Relaxed structures: amorphous Si82Mg18 oxynitride with 9% N

A learned potential made each cell by melting and quenching, and set its density. DFT then relaxed only the atoms.

A cell of the glass (Mg5N4O45Si23), relaxed in r2SCAN:
77
Lattice="10.1922 0 0 0 10.1922 0 0 0 10.1922" pbc="T T T"
Si 3.704 5.532 0.34
Si 7.349 8.379 0.349
O 8.39 7.175 0.523
Si 0.995 0.816 0.561
O 9.502 4.254 0.561
O 5.954 7.543 0.628
O 2.487 4.518 0.801
O 1.972 2.015 0.935
O 7.463 9.857 1.034
O 9.684 1.32 1.054
O 1.378 9.675 1.367
Mg 9.723 6.105 1.481
Si 2.402 3.279 1.808
O 4.06 6.227 1.775
Si 8.539 0.507 1.939
Si 5.367 7.073 2.073
Mg 9.273 3.275 2.253
O 0.676 7.32 2.385
O 3.813 2.985 2.508
Si 0.661 8.864 2.603
O 6.434 6.066 2.726
O 9.327 9.504 2.657
O 5.175 8.48 2.807
O 8.02 1.726 2.882
O 1.235 3.472 3.023
O 8.806 5.077 3.029
O 4.622 0.738 3.681
Si 7.698 5.98 3.745
Si 4.228 2.308 3.934
O 8.024 7.548 4.045
O 1.255 9.492 4.02
Si 5.084 9.45 4.073
Si 1.421 2.933 4.628
O 6.633 9.782 4.579
O 0.28 1.759 4.686
Mg 7.148 1.959 4.711
N 5.447 3.165 4.666
O 2.833 2.18 4.758
O 4.515 5.934 4.922
Si 7.883 8.794 5.032
Si 0.433 0.178 5.097
O 7.058 5.286 5.103
O 4.179 8.616 5.116
O 2.073 6.838 5.182
O 9.095 9.839 5.231
Si 5.502 4.689 5.369
Si 3.631 7.144 5.583
O 9.645 6.051 5.712
N 1.349 4.097 5.84
Si 0.999 5.833 5.93
O 7.782 2.87 6.436
O 7.528 8.302 6.525
O 1.103 0.129 6.562
Mg 8.368 4.852 6.551
O 5.411 4.732 6.992
O 3.744 7.214 7.2
O 7.237 0.575 7.504
Si 1.709 4.123 7.579
N 1.502 5.819 7.605
Si 7.263 2.177 7.82
Si 7.836 9.297 7.771
O 3.192 3.587 8.013
Si 0.769 9.717 8.025
O 9.399 9.334 8.134
Si 2.476 7.047 8.222
O 5.745 2.58 8.276
Si 4.803 3.931 8.296
O 1.671 8.435 8.28
O 0.458 3.496 8.427
O 8.314 5.004 8.519
O 8.312 2.485 9.038
O 7.063 8.584 8.969
O 1.07 0.618 9.166
Si 9.241 3.836 9.212
N 5.018 4.881 9.68
Mg 6.89 5.861 9.664
O 2.961 6.711 9.704

A cell of the glass (Mg5N4O45Si23), relaxed in r2SCAN:
77
Lattice="10.1922 0 0 0 10.1922 0 0 0 10.1922" pbc="T T T"
O 5.613 7.63 0.247
Mg 4.717 3.346 0.291
O 7.575 1.07 0.381
O 0.525 9.158 0.408
N 2.692 2.837 0.546
O 1.859 6.872 1.219
Mg 3.612 0.707 1.278
O 9.423 7.086 1.298
Si 0.596 7.932 1.431
O 6.179 3.024 1.497
Si 7.126 1.792 1.823
Si 5.766 7.081 1.777
O 4.435 6.139 1.893
O 7.062 6.138 1.955
Si 2.348 3.093 2.192
Si 2.866 6.18 2.284
O 3.276 9.336 2.35
O 9.242 4.687 2.367
Si 8.626 6.172 2.37
O 8.499 2.139 2.573
O 0.824 2.712 2.603
O 6.36 0.658 2.732
O 2.49 4.671 2.676
O 5.872 8.267 2.837
O 3.475 2.184 2.92
O 0.792 8.55 2.926
Si 9.556 3.245 3.029
Si 2.343 8.677 3.423
O 2.733 7.024 3.693
Si 6.276 9.568 3.714
O 8.876 6.863 3.811
O 7.737 9.261 4.409
Mg 4.405 2.502 4.626
O 9.44 3.412 4.625
O 5.07 9.892 4.756
O 2.413 9.347 4.876
Si 8.36 7.851 4.978
Mg 2.924 5.696 5.364
O 2.914 3.716 5.539
O 7.083 7.134 5.589
Si 3.721 9.865 5.68
O 5.926 2.274 5.758
O 4.655 6.132 5.869
O 3.375 1.276 5.985
Si 9.597 2.82 6.106
O 9.564 7.982 6.089
O 0.839 2.074 6.221
O 8.418 1.809 6.543
Si 2.377 2.512 6.46
Si 6.05 6.376 6.523
O 1.909 6.924 6.63
Si 6.845 1.92 6.965
O 6.777 4.997 7.03
O 9.589 4.116 7.068
N 3.925 9.025 7.083
Si 0.431 7.537 7.234
Si 2.815 7.952 7.672
O 6.028 7.227 7.938
O 6.476 0.543 7.958
O 2.598 2.773 8.054
N 1.295 8.729 8.102
O 10.086 6.367 8.214
N 6.704 2.847 8.468
Si 9.709 4.82 8.514
Mg 4.454 0.019 8.568
Si 6.856 4.506 8.557
O 3.545 6.975 8.804
Si 5.117 6.759 9.164
O 0.853 1.232 9.277
O 8.259 4.905 9.261
Si 6.551 1.432 9.395
Si 1.647 2.681 9.411
O 0.569 3.933 9.371
O 5.512 5.123 9.405
Si 1.377 9.859 9.412
O 2.941 9.976 9.769
O 5.036 1.288 9.973

A cell of the glass (Mg5N4O45Si23), relaxed in r2SCAN:
77
Lattice="10.1922 0 0 0 10.1922 0 0 0 10.1922" pbc="T T T"
O 8.879 9.902 0.175
Si 7.806 3.383 0.265
O 6.727 7.418 0.39
O 7.223 4.865 0.538
Si 5.28 1.502 0.556
O 1.214 0.734 0.663
O 6.675 2.386 0.815
Si 2.13 2.067 0.931
O 3.701 1.74 0.971
O 9.176 3.155 1.074
Si 10.06 10.19 1.238
Mg 7.083 9.534 1.265
Si 7.245 6.214 1.406
O 1.433 5.243 1.548
O 8.779 6.49 1.879
O 0.224 8.718 1.883
O 5.55 0.545 2.048
Si 9.948 2.609 2.407
N 1.478 2.721 2.386
O 9.52 1.044 2.461
O 6.229 5.965 2.623
Si 9.283 7.846 2.648
Si 1.355 4.346 2.929
O 7.959 8.735 2.856
O 9.921 3.992 3.442
Si 5.091 0.519 3.656
O 3.426 0.652 3.783
O 9.834 7.333 4.13
O 2.137 4.917 4.218
Si 6.196 5.588 4.209
O 5.781 1.869 4.29
O 5.644 9.427 4.371
O 1.007 9.535 4.415
O 6.943 4.162 4.597
O 4.67 5.304 4.569
Mg 7.27 8.585 4.769
Si 2.28 0.285 4.866
Mg 8.821 5.258 4.974
O 7.181 6.607 4.954
Si 3.243 5.627 5.218
O 3.089 7.227 5.16
Si 0.058 8.508 5.271
Si 6.342 2.825 5.456
O 1.566 1.544 5.607
O 8.893 9.03 5.963
O 7.825 2.395 6.09
O 3 9.627 6.055
O 0.968 7.816 6.422
Si 2.578 8.129 6.423
N 5.255 3.073 6.705
O 9.351 4.981 6.76
O 3.201 5.266 6.814
Si 1.315 1.375 7.238
O 5.164 0.465 7.47
O 10.112 2.271 7.529
Si 8.496 2.271 7.556
Si 4.442 1.958 7.683
O 2.814 1.854 7.785
O 3.224 7.682 7.826
O 0.861 10.156 7.799
O 7.82 0.793 8.087
Mg 9.293 9.501 8.076
Si 3.656 6.148 8.168
O 6.79 8.59 8.235
Mg 5.901 4.114 8.345
Si 9.029 5.066 8.293
Si 6.379 10.166 8.382
N 5.322 6.073 8.501
O 8.054 6.364 8.586
N 8.048 3.542 8.711
Si 6.608 7.064 8.91
O 5.018 2.415 9.196
O 0.089 5.162 9.347
O 2.72 5.615 9.401
O 5.918 0.133 9.939
O 1.81 3.24 10.028
Si 1.494 4.832 10.114

A cell of the glass (Mg5N6O46Si25), relaxed in r2SCAN:
82
Lattice="10.417 0 0 0 10.417 0 0 0 10.417" pbc="T T T"
Si 8.66 5.379 0.152
O 3.64 0.774 0.349
O 2.234 4.066 0.266
Si 3.855 4.521 0.472
O 10.134 4.785 0.522
Si 3.642 9.61 0.52
O 3.868 6.193 0.71
N 8.597 1.677 0.752
N 2.18 8.817 0.784
Si 10.252 1.282 0.869
Si 0.951 4.149 1.306
O 8.119 6.345 1.323
O 0.696 2.535 1.548
O 4.669 8.733 1.54
O 0.084 10.299 1.607
O 4.243 3.715 1.81
O 6.229 1.949 2.002
Si 4.424 7.184 1.998
Si 1.274 9.247 2.112
Si 7.812 1.811 2.308
O 1.371 5.156 2.508
O 5.823 6.592 2.515
Si 4.923 2.576 2.744
Si 7.434 6.706 2.753
O 0.774 7.822 2.844
O 8.401 3.128 3.042
O 8.182 0.464 3.109
O 3.26 6.956 3.118
O 3.915 1.4 3.182
O 7.826 8.215 3.224
Si 1.696 6.56 3.309
O 1.961 10.126 3.311
O 7.943 5.618 3.826
O 5.385 3.363 4.038
Si 7.956 9.599 4.065
Si 3.067 0.47 4.197
Si 8.46 4.143 4.347
O 10.075 4.269 4.65
O 1.488 6.215 4.925
O 3.963 9.713 4.87
O 6.584 9.97 4.852
O 9.139 9.547 5.156
O 5.523 7.625 5.324
O 2.498 1.39 5.398
Si 5.886 3.659 5.538
Si 5.338 9.228 5.542
N 7.576 3.602 5.642
Si 0.746 4.889 5.649
O 5.034 5.026 5.882
O 1.949 3.869 6.025
Si 5.348 6.466 6.5
O 0.989 9.005 6.462
Si 2.11 2.355 6.629
O 5.485 2.509 6.6
Si 9.84 9.207 6.594
Mg 2.236 7.597 6.78
O 0.032 5.43 6.983
O 0.598 1.991 7.103
Mg 7.394 2.232 7.136
O 5.331 9.604 7.138
O 6.825 6.295 7.186
N 9.123 7.855 7.349
O 9.41 0.069 7.625
N 4.194 7.169 7.563
O 2.964 2.214 7.992
Si 10.142 6.631 8.059
Si 10.118 1.37 8.246
Si 7.74 7.208 8.164
Si 5.076 8.45 8.285
Mg 4.86 2.621 8.395
O 1.22 7.039 8.525
O 8.958 2.471 8.579
O 6.59 8.137 8.891
O 6.609 2.005 9.047
N 8.829 6.248 9.134
O 4.069 8.929 9.46
O 4.543 4.068 9.576
O 0.502 1.238 9.714
Mg 2.621 7.39 9.791
Mg 2.463 2.008 9.887
Si 7.86 2.55 9.869
O 7.683 4.091 10.354

A cell of the glass (Mg6N4O46Si23), relaxed in r2SCAN:
79
Lattice="10.2601 0 0 0 10.2601 0 0 0 10.2601" pbc="T T T"
O 2.986 4.844 0.031
Mg 6.732 4.77 0.136
Mg 1.83 7.925 0.065
Mg 3.846 2.61 0.227
O 9.316 8.683 0.256
O 4.947 9.938 0.478
O 0.025 2.039 0.935
O 5.208 5.915 0.972
O 6.981 1.089 1.131
Si 2.156 4.854 1.547
N 0.522 5.24 1.469
Si 5.587 0.528 1.771
Si 9.844 8.746 1.809
O 7.586 4.595 1.898
N 1.247 8.669 1.868
O 2.817 3.378 1.966
O 4.597 1.776 2.135
Si 0.055 1.353 2.404
O 3.013 5.987 2.379
O 9.367 10.235 2.441
Si 4.625 5.934 2.55
Mg 9.069 5.793 2.56
O 8.931 7.762 2.728
O 1.558 0.891 2.807
O 6.097 9.738 2.951
O 3.589 9.379 3.106
Si 1.977 9.572 3.103
Si 6.803 4.167 3.241
N 5.123 4.404 3.156
Si 3.892 3.084 3.303
O 5.153 7.257 3.302
O 9.67 2.265 3.572
O 7.097 2.676 3.764
Si 4.954 8.825 3.793
Mg 8.135 9.302 3.87
O 7.625 5.179 4.317
O 2.763 3.904 4.382
Si 8.403 2.177 4.608
O 4.271 2.164 4.686
O 1.495 9.326 4.654
O 8.059 0.704 5.125
N 5.253 9.083 5.402
O 8.136 8.397 5.634
Si 3.349 3.13 5.685
O 8.686 3.303 5.771
Si 8.066 4.802 5.871
Si 1.641 8.979 6.236
O 9.088 5.96 6.323
Mg 6.919 9.861 6.325
O 2.949 8.077 6.533
O 2.283 2.417 6.648
O 5.046 6.636 6.577
Si 9.099 7.574 6.614
O 0.356 8.081 6.593
Si 4.554 8.183 6.625
O 4.268 4.076 6.664
O 6.816 4.739 6.9
Si 5.285 5.187 7.192
O 1.765 10.233 7.241
Si 1.97 1.445 7.931
O 5.13 8.892 8.014
O 8.476 7.866 8.093
O 0.478 1.746 8.548
O 5.185 5.372 8.835
O 6.589 0.456 8.869
O 3.042 1.588 9.089
O 8.335 2.3 9.443
O 10.097 4.109 9.395
O 0.678 6.713 9.388
Si 5.763 9.368 9.429
Si 9.92 2.528 9.673
Si 8.321 7.718 9.678
O 3.576 7.438 9.751
Si 6.911 1.737 9.891
O 5.848 2.952 9.954
Si 4.13 5.994 9.952
O 6.786 8.206 9.966
Si 10.209 5.542 10.142
O 8.519 6.127 10.171

A cell of the glass (Mg5N4O45Si23), relaxed in r2SCAN:
77
Lattice="10.1922 0 0 0 10.1922 0 0 0 10.1922" pbc="T T T"
O 5.286 9.835 0.029
Si 4.438 3.677 0.053
O 0.092 3.244 0.176
Mg 7.538 6.79 0.91
O 2.288 7.524 0.888
O 8.467 5.136 0.956
Si 1.669 6.072 1.24
Si 9.147 3.762 1.312
Si 1.819 9.018 1.282
N 5.413 7.436 1.374
Si 4.815 9.033 1.403
O 7.81 2.74 1.465
O 5.286 4.172 1.476
O 3.281 9.636 1.643
O 2.726 5.21 2.029
O 0.338 6.469 2.086
Si 6.465 3.219 2.249
O 8.231 7.801 2.436
Mg 4.413 5.912 2.458
N 0.615 9.133 2.566
O 5.486 1.999 2.71
O 9.936 3.73 2.785
Si 9.801 7.688 2.838
O 5.436 9.597 2.919
Mg 6.343 7.8 3.397
O 6.98 3.976 3.58
Si 5.616 0.809 3.762
O 0.623 1.587 3.826
Si 0.602 10.169 3.973
O 7.156 0.781 4.239
Si 0.239 3.149 4.216
O 4.812 6.618 4.333
O 9.802 7.347 4.454
O 1.78 9.587 4.902
O 9.469 9.956 4.877
O 1.639 3.611 4.974
O 7.679 5.897 5.005
O 7.392 8.47 5.036
O 4.696 0.968 5.097
Si 7.605 4.245 5.079
Si 7.939 10.029 5.263
N 9.261 3.658 5.438
Si 8.48 7.225 5.371
Si 4.217 6.641 5.852
O 3.422 8.029 6.109
O 6.613 3.752 6.203
O 3.219 5.305 6.198
Si 2.35 3.922 6.395
Si 2.321 9.17 6.353
Si 4.151 1.314 6.599
O 7.705 0.362 6.741
O 3.674 2.902 6.693
O 2.904 0.373 6.938
O 8.79 7.451 6.911
O 5.272 6.459 7.062
Si 9.648 3.762 7.187
Mg 5.181 4.432 7.209
O 1.305 8.643 7.483
N 1.178 3.775 7.694
O 5.192 1.012 7.791
O 8.962 2.46 7.859
O 9.064 5.116 7.911
Si 8.419 0.966 8.069
Si 8.76 6.668 8.338
O 9.607 10.161 8.423
Si 0.411 8.966 8.799
O 4.862 4.771 9.144
Mg 5.464 6.653 9.052
O 7.377 6.836 9.137
O 7.32 0.931 9.243
O 9.847 7.569 9.193
Si 5.716 0.934 9.335
Si 1.358 3.892 9.518
O 2.842 3.329 10.003
O 1.33 5.446 9.96
O 5.188 2.263 10.052
O 1.23 9.571 10.062
